Relaxed structures from a DFT study of the fcc Al(111) / 7 atomic planes of N-terminated rock-salt TaN(111) / fcc Al(111) junction

They can include metastable forms and reference structures, such as a clean host or a free molecule. Learned potentials proposed many of the starting structures, and made any amorphous part.

The stack (Al153N52Ta39), relaxed in r2SCAN under constraints:
244
Lattice="11.2688 0 0 -5.6344 9.7591 0 0 0 43" pbc="T T F"
Al 0 1.627 6.5
Al 2.817 1.627 6.5
Al 5.634 1.627 6.5
Al 8.452 1.627 6.5
Al -1.409 4.066 6.5
Al 1.409 4.066 6.5
Al 4.226 4.066 6.5
Al 7.043 4.066 6.5
Al -2.817 6.506 6.5
Al 0 6.506 6.5
Al 2.817 6.506 6.5
Al 5.634 6.506 6.5
Al -4.226 8.946 6.5
Al -1.409 8.946 6.5
Al 1.409 8.946 6.5
Al 4.226 8.946 6.5
Al 1.409 0.813 8.811
Al 4.226 0.813 8.811
Al 7.043 0.813 8.811
Al 9.86 0.813 8.811
Al 0 3.253 8.811
Al 2.817 3.253 8.811
Al 5.634 3.253 8.811
Al 8.452 3.253 8.811
Al -1.409 5.693 8.811
Al 1.409 5.693 8.811
Al 4.226 5.693 8.811
Al 7.043 5.693 8.811
Al -2.817 8.133 8.811
Al 0 8.133 8.811
Al 2.817 8.133 8.811
Al 5.634 8.133 8.811
Al 0.031 0.013 11.087
Al 5.61 0.026 11.095
Al 8.447 0.006 11.053
Al -1.394 2.43 11.069
Al 1.45 2.458 11.102
Al 4.239 2.465 11.147
Al 7.033 2.453 11.109
Al 0.003 4.87 11.072
Al 2.839 4.879 11.134
Al 8.445 4.867 11.103
Al -1.43 7.33 11.106
Al 1.361 7.328 11.061
Al 4.207 7.334 11.068
Al 7.037 7.316 11.096
Al 2.84 0.03 11.155
Al 5.615 4.867 11.165
Al 2.676 6.58 13.317
Al 1.332 8.967 13.337
Al 0.13 1.625 13.383
Al 8.514 1.569 13.35
Al -1.326 3.945 13.354
Al 1.435 4.094 13.411
Al -2.877 6.427 13.425
Al -0.126 6.413 13.353
Al 5.546 6.588 13.377
Al -4.179 8.94 13.435
Al 4.227 8.98 13.368
Al 5.66 1.707 13.547
Al 7.082 4.028 13.511
Al -1.452 8.917 13.523
Al 2.929 1.771 13.586
Al 4.24 4.216 13.738
Al 6.542 5.603 15.636
Al 0.844 7.179 15.593
Al 5.45 0.087 15.667
Al 1.707 0.809 15.66
Al 10.154 1.552 15.686
Al 7.373 2.318 15.669
Al -2.115 4.772 15.652
Al 3.714 6.229 15.665
Al -2.728 7.803 15.706
Al 5.593 8.365 15.66
Al 2.708 9.213 15.664
Al 2.819 3.542 16.076
N 4.169 3.163 17.422
N 1.389 3.861 17.38
N 0.456 6.997 17.398
N 5.165 0.18 17.501
N 2.089 0.85 17.485
N -0.905 1.697 17.541
N 7.32 2.396 17.527
N -1.782 4.653 17.483
N 6.494 5.443 17.492
N 3.479 6.141 17.519
N 5.62 8.39 17.537
N 2.619 9.147 17.54
N -2.617 7.662 17.555
Ta 5.493 2.032 18.394
Ta -0.303 3.531 18.376
Ta 3.887 7.853 18.502
Ta 1.613 5.672 18.61
Ta -1.155 6.386 18.565
Ta -2.219 9.475 18.612
Ta 0.352 0.449 18.69
Ta 2.538 2.522 18.747
Ta 7.672 4.168 18.652
Ta 4.812 4.851 18.689
Ta 6.923 7.14 18.691
Ta 0.858 8.691 18.713
Ta 8.665 1.1 18.767
N 6.764 0.722 19.836
N 2.968 4.475 19.813
N -1.003 8.201 19.834
N 4.056 1.362 19.896
N 0.728 2.329 19.885
N 9.055 2.94 19.879
N 6.129 3.442 19.894
N -0.117 4.978 19.918
N -2.912 5.907 19.902
N 5.08 6.708 19.91
N 2.251 7.383 19.884
N -3.947 8.823 19.891
N 4.403 9.457 19.904
Ta 2.122 0.922 20.91
Ta 6.446 5.352 20.914
Ta 0.389 6.875 20.854
Ta 10.327 1.588 20.998
Ta 4.314 3.194 20.962
Ta 2.619 9.242 21.028
Ta 1.353 4.005 21.214
Ta 5.244 0.044 21.263
Ta 7.364 2.187 21.253
Ta -1.823 4.537 21.306
Ta 3.435 6.055 21.298
Ta -2.596 7.711 21.256
Ta 5.704 8.384 21.357
N 2.627 2.591 22.341
N 7.585 4.069 22.301
N -1.229 6.343 22.349
N -2.224 9.589 22.347
N 0.486 0.491 22.379
N 5.527 1.944 22.392
N -0.357 3.278 22.397
N 4.858 4.801 22.402
N 1.619 5.822 22.367
N 7.011 6.931 22.365
N 3.794 7.875 22.357
N 1.02 8.493 22.358
N 8.831 1.078 22.468
Ta 6.967 0.601 23.517
Ta 2.972 4.419 23.51
Ta -0.871 8.157 23.501
Ta 9.082 2.973 23.588
Ta -2.979 5.702 23.628
Ta 5.26 6.707 23.575
Ta -3.82 8.821 23.572
Ta 4.408 9.511 23.63
Ta 0.129 5.07 23.662
Ta 4.037 1.281 23.754
Ta 0.829 2.012 23.76
Ta 6.18 3.65 23.784
Ta 2.177 7.3 23.781
N 4.371 3.113 24.705
N -2.561 7.572 24.652
N 2.643 9.087 24.741
N 5.277 0.064 24.784
N 2.242 0.897 24.768
N -0.829 1.606 24.77
N 7.372 2.335 24.77
N 1.327 3.809 24.767
N -1.647 4.61 24.818
N 6.515 5.367 24.812
N 3.523 6.118 24.759
N 0.453 6.828 24.781
N 5.716 8.402 24.802
Al -2.515 7.606 26.506
Al 2.621 0.788 26.634
Al 10.234 1.746 26.618
Al 7.348 2.122 26.623
Al 4.383 3.297 26.572
Al 1.509 3.724 26.63
Al 6.393 5.81 26.637
Al 3.355 6.043 26.617
Al 0.202 6.549 26.626
Al 5.98 8.696 26.637
Al 2.776 9.149 26.602
Al -0.21 9.474 26.632
Al -2.033 4.622 26.65
Al 10.094 0.201 28.801
Al 7.221 0.336 28.848
Al 0.231 2.737 28.8
Al 2.981 2.692 28.816
Al 5.867 2.721 28.798
Al 8.761 2.758 28.841
Al 4.547 5.111 28.819
Al 1.663 5.263 28.825
Al 3.06 7.613 28.816
Al 1.547 0.231 28.975
Al 4.347 0.327 28.961
Al 7.406 5.113 28.953
Al -1.067 5.264 28.991
Al 5.89 7.492 28.974
Al 0.231 7.734 28.976
Al -2.585 7.61 29.145
Al 1.631 1.935 31.195
Al 4.464 1.939 31.203
Al 7.285 1.922 31.204
Al 10.104 1.914 31.198
Al 5.88 4.334 31.19
Al 8.723 4.343 31.243
Al 0.269 4.36 31.201
Al 3.065 4.359 31.168
Al 1.678 6.816 31.197
Al 4.457 6.78 31.204
Al 3.057 9.241 31.201
Al 5.843 9.23 31.244
Al 0.249 9.272 31.248
Al -1.129 6.814 31.285
Al 7.27 6.768 31.283
Al -2.596 9.265 31.285
Al 0.245 1.111 33.507
Al 3.062 1.111 33.507
Al 5.879 1.111 33.507
Al 8.696 1.111 33.507
Al -1.164 3.551 33.507
Al 1.653 3.551 33.507
Al 4.47 3.551 33.507
Al 7.288 3.551 33.507
Al -2.573 5.991 33.507
Al 0.245 5.991 33.507
Al 3.062 5.991 33.507
Al 5.879 5.991 33.507
Al -3.981 8.431 33.507
Al -1.164 8.431 33.507
Al 1.653 8.431 33.507
Al 4.47 8.431 33.507
Al 1.653 0.298 35.818
Al 4.47 0.298 35.818
Al 7.288 0.298 35.818
Al 10.105 0.298 35.818
Al 0.245 2.738 35.818
Al 3.062 2.738 35.818
Al 5.879 2.738 35.818
Al 8.696 2.738 35.818
Al -1.164 5.177 35.818
Al 1.653 5.177 35.818
Al 4.47 5.177 35.818
Al 7.288 5.177 35.818
Al -2.573 7.617 35.818
Al 0.245 7.617 35.818
Al 3.062 7.617 35.818
Al 5.879 7.617 35.818

The stack (Al153N52Ta39), relaxed in r2SCAN under constraints:
244
Lattice="11.2688 0 0 -5.6344 9.7591 0 0 0 43" pbc="T T F"
Al 0 1.627 6.5
Al 2.817 1.627 6.5
Al 5.634 1.627 6.5
Al 8.452 1.627 6.5
Al -1.409 4.066 6.5
Al 1.409 4.066 6.5
Al 4.226 4.066 6.5
Al 7.043 4.066 6.5
Al -2.817 6.506 6.5
Al 0 6.506 6.5
Al 2.817 6.506 6.5
Al 5.634 6.506 6.5
Al -4.226 8.946 6.5
Al -1.409 8.946 6.5
Al 1.409 8.946 6.5
Al 4.226 8.946 6.5
Al 1.409 0.813 8.811
Al 4.226 0.813 8.811
Al 7.043 0.813 8.811
Al 9.86 0.813 8.811
Al 0 3.253 8.811
Al 2.817 3.253 8.811
Al 5.634 3.253 8.811
Al 8.452 3.253 8.811
Al -1.409 5.693 8.811
Al 1.409 5.693 8.811
Al 4.226 5.693 8.811
Al 7.043 5.693 8.811
Al -2.817 8.133 8.811
Al 0 8.133 8.811
Al 2.817 8.133 8.811
Al 5.634 8.133 8.811
Al 0.024 0.006 11.065
Al 2.845 0.028 11.119
Al 5.623 0.027 11.084
Al 8.45 0.012 11.05
Al -1.402 2.444 11.092
Al 1.437 2.457 11.087
Al 4.251 2.476 11.118
Al 7.039 2.463 11.12
Al -0.01 4.873 11.109
Al 2.835 4.871 11.139
Al 8.45 4.868 11.123
Al -4.227 7.322 11.083
Al -1.408 7.322 11.117
Al 1.368 7.322 11.066
Al 4.203 7.323 11.071
Al 5.609 4.877 11.164
Al 0.144 1.603 13.347
Al 2.62 6.532 13.331
Al 1.362 8.982 13.342
Al 8.499 1.566 13.384
Al 2.929 1.724 13.43
Al 1.414 4.052 13.408
Al -2.878 6.486 13.399
Al 5.559 6.583 13.393
Al -4.156 8.961 13.392
Al 4.227 8.962 13.351
Al 5.674 1.779 13.513
Al -1.375 3.897 13.489
Al 7.031 4.128 13.506
Al -0.158 6.371 13.463
Al -1.379 8.984 13.48
Al 4.159 4.218 13.807
Al 6.729 5.797 15.644
Al 3.835 6.834 15.571
Al 0.866 7.353 15.604
Al -2.659 8.007 15.621
Al 5.527 0.273 15.66
Al 1.846 0.997 15.673
Al -1.011 1.846 15.661
Al 7.463 2.605 15.669
Al -1.737 5.228 15.695
Al 5.688 8.702 15.715
Al 2.756 9.493 15.671
Al 3.12 4.378 16.357
N 1.511 4.16 17.373
N 3.566 6.211 17.374
N 0.607 7.15 17.435
N 5.284 0.461 17.508
N 2.235 1.14 17.507
N -0.809 1.995 17.523
N 7.443 2.658 17.537
N 4.321 3.445 17.492
N -1.632 4.973 17.544
N 6.623 5.709 17.498
N -2.518 7.954 17.478
N 5.734 8.665 17.6
N 2.665 9.48 17.555
Ta -0.174 3.776 18.326
Ta 3.882 8.092 18.314
Ta 5.64 2.334 18.474
Ta -2.029 9.634 18.505
Ta -1.09 6.822 18.613
Ta 2.611 2.782 18.724
Ta 7.788 4.432 18.665
Ta 4.978 5.124 18.709
Ta 1.858 5.947 18.676
Ta -4.269 7.446 18.716
Ta 0.873 8.875 18.716
Ta 0.483 0.728 18.762
Ta 8.834 1.404 18.754
N 3.021 4.675 19.848
N -2.855 6.302 19.827
N 4.37 9.688 19.795
N 6.994 0.94 19.878
N 4.095 1.622 19.878
N 0.791 2.659 19.854
N 9.189 3.235 19.897
N 0.076 5.33 19.858
N 5.181 6.94 19.873
N 2.421 7.741 19.865
N -3.689 9.175 19.908
N 6.193 3.713 19.956
N -0.971 8.53 19.959
Ta 0.529 7.228 20.885
Ta 2.197 1.267 20.988
Ta -0.808 1.842 21.005
Ta 6.651 5.579 20.955
Ta 4.359 3.525 21.051
Ta -1.789 4.992 21.117
Ta 5.746 8.721 21.096
Ta 3.551 6.314 21.237
Ta 2.773 9.521 21.24
Ta 5.376 0.337 21.256
Ta 7.51 2.563 21.28
Ta 1.386 4.151 21.338
Ta -2.546 7.9 21.36
N 1.74 6.051 22.323
N 6.848 7.302 22.302
N 3.509 0.058 22.37
N 0.559 0.699 22.399
N 5.602 2.155 22.355
N 2.865 2.781 22.393
N -0.454 3.644 22.411
N 7.925 4.407 22.425
N 5 5.153 22.397
N -1.061 6.655 22.378
N 4.022 8.093 22.398
N 1.092 8.771 22.384
N 8.93 1.608 22.504
Ta 7.096 0.926 23.527
Ta 3.089 4.654 23.506
Ta 9.996 0.136 23.569
Ta 1.066 2.461 23.558
Ta 6.236 3.803 23.605
Ta -2.979 6.287 23.595
Ta -0.729 8.479 23.567
Ta -3.77 9.04 23.573
Ta 0.203 5.453 23.667
Ta 2.212 7.58 23.742
Ta 4.002 1.628 23.836
Ta 5.391 6.919 23.754
Ta 9.384 3.158 23.928
N 4.469 3.409 24.732
N -1.606 4.987 24.746
N 3.581 6.388 24.74
N 2.739 9.373 24.718
N 5.363 0.437 24.775
N 2.296 1.138 24.761
N -0.677 1.853 24.795
N 7.551 2.698 24.783
N 1.363 4.148 24.785
N 6.6 5.629 24.769
N 0.527 7.196 24.842
N -2.46 7.938 24.785
N 5.723 8.641 24.754
Al 5.665 0.726 26.621
Al 2.285 1.084 26.629
Al 4.331 3.585 26.589
Al 1.355 4.012 26.644
Al -1.6 5.165 26.617
Al 6.744 5.544 26.634
Al 3.321 6.333 26.611
Al -2.69 7.914 26.637
Al 5.617 8.436 26.635
Al 2.79 9.359 26.585
Al -0.582 1.538 26.66
Al 7.89 2.6 26.655
Al 0.32 7.571 26.669
Al 4.066 2.025 28.735
Al 1.214 2.194 28.848
Al 8.237 4.536 28.824
Al -0.138 4.575 28.832
Al 5.488 4.587 28.837
Al -1.489 6.964 28.848
Al 2.759 4.585 28.871
Al 6.915 7.084 28.855
Al -2.954 9.441 28.897
Al 6.794 2.084 28.993
Al 9.611 2.178 28.983
Al 1.412 6.961 28.954
Al 4.181 7.13 28.962
Al -0.131 9.333 28.982
Al 5.48 9.579 29.008
Al 2.657 9.473 29.184
Al 2.678 1.336 31.212
Al -1.552 3.789 31.223
Al 1.275 3.768 31.22
Al 4.09 3.751 31.215
Al 6.886 3.785 31.215
Al -2.951 6.202 31.19
Al -0.13 6.184 31.206
Al 5.515 6.213 31.209
Al -1.553 8.623 31.23
Al -4.345 8.657 31.232
Al 5.456 1.315 31.252
Al -0.133 1.364 31.268
Al 8.29 1.361 31.305
Al 2.711 6.192 31.252
Al 1.251 8.611 31.297
Al 4.119 8.656 31.302
Al 1.273 0.519 33.522
Al 4.09 0.519 33.522
Al 6.907 0.519 33.522
Al 9.725 0.519 33.522
Al -0.136 2.959 33.522
Al 2.682 2.959 33.522
Al 5.499 2.959 33.522
Al 8.316 2.959 33.522
Al -1.544 5.398 33.522
Al 1.273 5.398 33.522
Al 4.09 5.398 33.522
Al 6.907 5.398 33.522
Al -2.953 7.838 33.522
Al -0.136 7.838 33.522
Al 2.682 7.838 33.522
Al 5.499 7.838 33.522
Al 1.273 2.145 35.833
Al 4.09 2.145 35.833
Al 6.907 2.145 35.833
Al 9.725 2.145 35.833
Al -0.136 4.585 35.833
Al 2.682 4.585 35.833
Al 5.499 4.585 35.833
Al 8.316 4.585 35.833
Al -1.544 7.025 35.833
Al 1.273 7.025 35.833
Al 4.09 7.025 35.833
Al 6.907 7.025 35.833
Al -2.953 9.465 35.833
Al -0.136 9.465 35.833
Al 2.682 9.465 35.833
Al 5.499 9.465 35.833

The stack (Al153N52Ta39), relaxed in r2SCAN under constraints:
244
Lattice="11.2688 0 0 -5.6344 9.7591 0 0 0 43" pbc="T T F"
Al 0 1.627 6.5
Al 2.817 1.627 6.5
Al 5.634 1.627 6.5
Al 8.452 1.627 6.5
Al -1.409 4.066 6.5
Al 1.409 4.066 6.5
Al 4.226 4.066 6.5
Al 7.043 4.066 6.5
Al -2.817 6.506 6.5
Al 0 6.506 6.5
Al 2.817 6.506 6.5
Al 5.634 6.506 6.5
Al -4.226 8.946 6.5
Al -1.409 8.946 6.5
Al 1.409 8.946 6.5
Al 4.226 8.946 6.5
Al 1.409 0.813 8.811
Al 4.226 0.813 8.811
Al 7.043 0.813 8.811
Al 9.86 0.813 8.811
Al 0 3.253 8.811
Al 2.817 3.253 8.811
Al 5.634 3.253 8.811
Al 8.452 3.253 8.811
Al -1.409 5.693 8.811
Al 1.409 5.693 8.811
Al 4.226 5.693 8.811
Al 7.043 5.693 8.811
Al -2.817 8.133 8.811
Al 0 8.133 8.811
Al 2.817 8.133 8.811
Al 5.634 8.133 8.811
Al 0.028 0.011 11.102
Al 2.827 0.018 11.114
Al 5.628 0.017 11.09
Al 8.448 0.011 11.109
Al 1.444 2.441 11.087
Al 7.047 2.437 11.097
Al 9.86 2.411 11.108
Al 4.242 2.458 11.108
Al -0.003 4.849 11.063
Al 2.816 4.906 11.108
Al 5.623 4.888 11.099
Al 8.451 4.863 11.079
Al -1.422 7.309 11.072
Al 1.395 7.328 11.096
Al 4.206 7.329 11.119
Al 7.03 7.323 11.1
Al -0.089 6.381 13.311
Al 0.166 1.653 13.416
Al -1.363 3.942 13.377
Al 7.06 4.049 13.385
Al 1.429 4.085 13.36
Al 4.181 4.246 13.439
Al -2.867 6.436 13.368
Al 5.604 6.569 13.433
Al -1.421 8.913 13.41
Al 1.308 8.975 13.421
Al 4.263 8.991 13.407
Al 8.5 1.571 13.508
Al 2.948 1.73 13.508
Al 5.683 1.683 13.494
Al 2.675 6.609 13.495
Al -4.16 8.927 13.454
Al -2.594 7.829 15.647
Al 5.282 0.156 15.691
Al 1.864 0.783 15.686
Al 10.209 1.228 15.665
Al 7.354 2.55 15.705
Al 4.37 2.958 15.679
Al -1.793 5.078 15.668
Al 6.667 5.43 15.676
Al 3.898 5.979 15.708
Al 0.336 7.243 15.689
Al 5.647 8.286 15.73
Al 2.73 8.821 15.665
N 2.164 0.859 17.522
N -0.888 1.619 17.488
N 4.344 3.128 17.538
N -1.686 4.646 17.508
N 3.521 6.078 17.547
N 0.463 6.868 17.519
N -2.577 7.675 17.515
N 2.673 9.133 17.512
N 5.244 0.111 17.568
N 7.396 2.38 17.576
N 1.343 3.876 17.606
N 6.519 5.415 17.552
N 5.66 8.365 17.619
Ta -0.35 3.335 18.406
Ta 1.745 5.646 18.429
Ta 5.582 1.885 18.493
Ta 7.049 7.134 18.537
Ta 8.64 1.122 18.654
Ta 2.591 2.522 18.733
Ta -1.333 6.336 18.706
Ta 3.851 7.874 18.684
Ta -2.157 9.455 18.71
Ta 0.462 0.372 18.766
Ta 7.828 4.201 18.784
Ta 4.881 4.838 18.792
Ta 0.974 8.602 18.77
N 6.942 0.707 19.942
N 0.722 2.25 19.907
N 9.264 2.835 19.872
N 6.13 3.423 19.908
N 3.054 4.363 19.91
N 0.107 5.09 19.883
N 2.237 7.106 19.88
N -0.97 8.107 19.891
N -3.809 8.781 19.947
N 4.302 9.709 19.895
N 4.109 1.475 19.959
N -3.075 6.1 19.962
N 5.236 6.721 19.955
Ta 2.222 0.947 20.948
Ta -1.775 4.685 20.998
Ta 6.512 5.326 21.019
Ta 2.609 8.981 20.968
Ta 0.465 6.989 21.06
Ta 5.655 8.571 21.141
Ta 5.269 0.011 21.157
Ta 7.509 2.447 21.241
Ta -0.854 1.591 21.321
Ta 4.473 3.246 21.309
Ta 1.427 3.83 21.281
Ta 3.527 6.047 21.294
Ta -2.55 7.665 21.425
N 8.585 0.964 22.321
N 5.709 1.821 22.443
N 2.782 2.51 22.428
N -0.437 3.498 22.376
N 1.634 5.634 22.383
N -1.108 6.272 22.376
N 6.873 7.129 22.448
N 4.006 7.922 22.398
N 1.007 8.674 22.439
N -2.141 9.589 22.397
N 0.631 0.409 22.462
N 7.852 4.228 22.457
N 4.98 5.096 22.51
Ta -0.84 8.141 23.544
Ta 9.977 0.016 23.638
Ta 0.963 2.207 23.601
Ta 9.179 2.776 23.584
Ta 6.039 3.649 23.647
Ta 3.136 4.429 23.55
Ta -2.883 5.941 23.62
Ta 2.262 7.324 23.574
Ta -3.734 8.893 23.694
Ta 7.079 0.715 23.762
Ta 3.89 1.349 23.837
Ta 0.023 5.182 23.827
Ta 5.428 6.634 23.923
N 1.365 3.923 24.748
N 5.271 0.142 24.771
N -0.769 1.653 24.795
N 7.428 2.402 24.812
N 4.403 3.142 24.812
N -1.647 4.609 24.783
N 3.581 6.217 24.763
N 0.518 6.898 24.763
N -2.546 7.644 24.842
N 5.708 8.453 24.784
N 2.658 9.127 24.761
N 2.222 0.936 24.881
N 6.62 5.382 24.887
Al 4.206 3.51 26.645
Al 1.44 4.151 26.625
Al 3.479 6.307 26.641
Al 0.541 6.975 26.638
Al 5.765 8.676 26.642
Al 2.734 9.059 26.639
Al -0.415 9.672 26.636
Al 2.001 1.249 26.714
Al -0.909 1.635 26.664
Al 7.451 2.105 26.681
Al -1.559 4.483 26.654
Al 6.906 4.956 26.701
Al -2.495 7.505 26.692
Al 4.445 7.907 28.827
Al -3.987 7.96 28.845
Al 0.334 0.618 28.896
Al 3.281 0.554 28.875
Al 8.803 0.698 28.911
Al 0.291 5.435 28.858
Al -2.557 5.598 28.884
Al -1.005 7.937 28.902
Al 1.732 7.925 28.925
Al 6.072 0.715 28.975
Al 1.769 2.958 28.992
Al -1.08 3.086 28.966
Al 5.824 5.536 28.998
Al 7.369 3.189 29.056
Al 3.074 5.395 29.07
Al 4.581 3.01 29.157
Al -2.491 7.149 31.244
Al 5.947 7.158 31.242
Al -3.886 9.56 31.216
Al 4.554 9.57 31.229
Al 0.327 2.24 31.265
Al 3.137 2.213 31.298
Al 5.992 2.256 31.324
Al 8.795 2.274 31.273
Al -1.089 4.714 31.263
Al 1.698 4.674 31.3
Al 4.545 4.7 31.324
Al 7.368 4.744 31.292
Al 0.328 7.122 31.268
Al 3.142 7.143 31.266
Al -1.063 9.566 31.26
Al 1.752 9.58 31.254
Al 1.737 1.445 33.553
Al 4.554 1.445 33.553
Al 7.371 1.445 33.553
Al 10.188 1.445 33.553
Al 0.328 3.885 33.553
Al 3.145 3.885 33.553
Al 5.963 3.885 33.553
Al 8.78 3.885 33.553
Al -1.08 6.325 33.553
Al 1.737 6.325 33.553
Al 4.554 6.325 33.553
Al 7.371 6.325 33.553
Al -2.489 8.765 33.553
Al 0.328 8.765 33.553
Al 3.145 8.765 33.553
Al 5.963 8.765 33.553
Al 0.328 0.632 35.864
Al 3.145 0.632 35.864
Al 5.963 0.632 35.864
Al 8.78 0.632 35.864
Al -1.08 3.072 35.864
Al 1.737 3.072 35.864
Al 4.554 3.072 35.864
Al 7.371 3.072 35.864
Al -2.489 5.512 35.864
Al 0.328 5.512 35.864
Al 3.145 5.512 35.864
Al 5.963 5.512 35.864
Al -3.898 7.951 35.864
Al -1.08 7.951 35.864
Al 1.737 7.951 35.864
Al 4.554 7.951 35.864
